Relaxed crystal structures

ZrNbO4F (P2221), relaxed in r2SCAN:
{"group": "P222_1", "cell": {"a": 4.147, "b": 6.215, "c": 7.241}, "sites": [["Zr", "2c", 0, 0.4547, 0.25], ["Nb", "2a", 0.9051, 0, 0], ["O", "2a", 0.4809, 0, 0], ["O", "2c", 0, 0.1103, 0.25], ["O", "4e", 0.0151, 0.3096, 0.5555], ["F", "2d", 0.5, 0.4361, 0.25]]}

TlOF (Pbcm), relaxed in r2SCAN:
{"group": "Pbcm", "cell": {"a": 5.181, "b": 5.667, "c": 5.704}, "sites": [["Tl", "4d", 0.1895, 0.0257, 0.25], ["O", "4c", 0.9635, 0.25, 0], ["F", "4d", 0.4206, 0.3844, 0.25]]}

TlBa2O3F (P4/nmm), relaxed in r2SCAN:
{"group": "P4/nmm", "origin": 2, "cell": {"a": 4.284, "c": 14.042}, "sites": [["Ba", "2c", 0.25, 0.25, 0.897], ["Ba", "2c", 0.25, 0.25, 0.6193], ["Tl", "2c", 0.25, 0.25, 0.2318], ["O", "4f", 0.75, 0.25, 0.2612], ["O", "2c", 0.25, 0.25, 0.0751], ["F", "2c", 0.25, 0.25, 0.4318]]}

CsBi2O5F (I41md), relaxed in r2SCAN:
{"group": "I4_1md", "cell": {"a": 7.819, "c": 10.574}, "sites": [["Cs", "4a", 0, 0, 0.5], ["Bi", "8b", 0, 0.2647, 0.1342], ["F", "4a", 0, 0, 0.2122], ["O", "4a", 0, 0, 0.7977], ["O", "16c", 0.2009, 0.1898, 0.0192]]}

TlOF (Pnma), relaxed in r2SCAN:
{"group": "Pnma", "cell": {"a": 6.311, "b": 3.745, "c": 6.326}, "sites": [["Tl", "4c", 0.2177, 0.25, 0.103], ["O", "4c", 0.3519, 0.25, 0.4149], ["F", "4c", 0.0333, 0.75, 0.3407]]}

TlOF (Fddd), relaxed in r2SCAN:
{"group": "Fddd", "origin": 1, "cell": {"a": 8.397, "b": 10.916, "c": 7.072}, "sites": [["Tl", "16e", 0.2246, 0, 0], ["O", "16f", 0, 0.1365, 0], ["F", "16f", 0, 0.3874, 0]]}

TlOF (Imm2), relaxed in r2SCAN:
{"group": "Imm2", "cell": {"a": 18.772, "b": 3.927, "c": 5.519}, "sites": [["Tl", "2a", 0, 0, 0.24], ["Tl", "4c", 0.1013, 0.5, 0.7985], ["Tl", "4c", 0.2032, 0, 0.2252], ["O", "2b", 0, 0.5, 0.975], ["O", "4c", 0.1049, 0, 0.0564], ["O", "4c", 0.2119, 0.5, 0.9639], ["F", "2b", 0, 0.5, 0.4586], ["F", "4c", 0.0854, 0, 0.5716], ["F", "4c", 0.1769, 0.5, 0.4746]]}
